Relaxed crystal structures

PbTb5Te5 (C2/m), relaxed in r2SCAN+rVV10:
{"group": "C2/m", "cell": {"a": 13.788, "b": 6.174, "c": 8.694, "beta": 108.39}, "sites": [["Pb", "2a", 0, 0, 0], ["Tb", "2b", 0, 0.5, 0], ["Tb", "4i", 0.1631, 0, 0.331], ["Tb", "4i", 0.1626, 0, 0.8311], ["Te", "2c", 0, 0, 0.5], ["Te", "4i", 0.3339, 0, 0.1701], ["Te", "4i", 0.3337, 0, 0.6631]]}

Ti6PbTe (Pm-3), relaxed in r2SCAN+rVV10:
{"group": "Pm-3", "cell": {"a": 5.243}, "sites": [["Pb", "1a", 0, 0, 0], ["Te", "1b", 0.5, 0.5, 0.5], ["Ti", "6f", 0.2488, 0, 0.5]]}

Zr6PbTe (Pm-3), relaxed in r2SCAN+rVV10:
{"group": "Pm-3", "cell": {"a": 5.625}, "sites": [["Pb", "1a", 0, 0, 0], ["Te", "1b", 0.5, 0.5, 0.5], ["Zr", "6f", 0.2489, 0, 0.5]]}

Nb6PbTe (P4/nmm), relaxed in r2SCAN+rVV10:
{"group": "P4/nmm", "origin": 2, "cell": {"a": 3.482, "c": 26.445}, "sites": [["Nb", "2c", 0.25, 0.25, 0.03], ["Nb", "2c", 0.25, 0.25, 0.9149], ["Pb", "2c", 0.25, 0.25, 0.1484], ["Nb", "2c", 0.25, 0.25, 0.7887], ["Nb", "2c", 0.25, 0.25, 0.2672], ["Nb", "2c", 0.25, 0.25, 0.6744], ["Nb", "2c", 0.25, 0.25, 0.3849], ["Te", "2c", 0.25, 0.25, 0.56]]}

TbPbSn2 (P4/mmm), relaxed in r2SCAN+rVV10:
{"group": "P4/mmm", "cell": {"a": 4.772, "c": 4.655}, "sites": [["Tb", "1a", 0, 0, 0], ["Pb", "1c", 0.5, 0.5, 0], ["Sn", "2e", 0, 0.5, 0.5]]}

Zr5Pb2Te (Cmcm), relaxed in r2SCAN+rVV10:
{"group": "Cmcm", "cell": {"a": 14.533, "b": 8.726, "c": 5.789}, "sites": [["Zr", "8e", 0.3376, 0, 0], ["Zr", "4c", 0, 0.2686, 0.25], ["Zr", "8g", 0.118, 0.8826, 0.25], ["Te", "4c", 0, 0.6186, 0.25], ["Pb", "8g", 0.3029, 0.6954, 0.25]]}

Nb4Pb3Te (P4/nmm), relaxed in r2SCAN+rVV10:
{"group": "P4/nmm", "origin": 2, "cell": {"a": 3.416, "c": 32.987}, "sites": [["Nb", "2c", 0.25, 0.25, 0.0237], ["Nb", "2c", 0.25, 0.25, 0.9275], ["Nb", "2c", 0.25, 0.25, 0.1201], ["Nb", "2c", 0.25, 0.25, 0.8325], ["Te", "2c", 0.25, 0.25, 0.2138], ["Pb", "2c", 0.25, 0.25, 0.6934], ["Pb", "2c", 0.25, 0.25, 0.38], ["Pb", "2c", 0.25, 0.25, 0.5377]]}

Nb6PbTe (P4/nmm), relaxed in r2SCAN+rVV10:
{"group": "P4/nmm", "origin": 2, "cell": {"a": 3.378, "c": 29.348}, "sites": [["Nb", "2c", 0.25, 0.25, 0.0275], ["Nb", "2c", 0.25, 0.25, 0.9181], ["Nb", "2c", 0.25, 0.25, 0.1364], ["Nb", "2c", 0.25, 0.25, 0.808], ["Nb", "2c", 0.25, 0.25, 0.2457], ["Nb", "2c", 0.25, 0.25, 0.7004], ["Te", "2c", 0.25, 0.25, 0.3524], ["Pb", "2c", 0.25, 0.25, 0.5412]]}
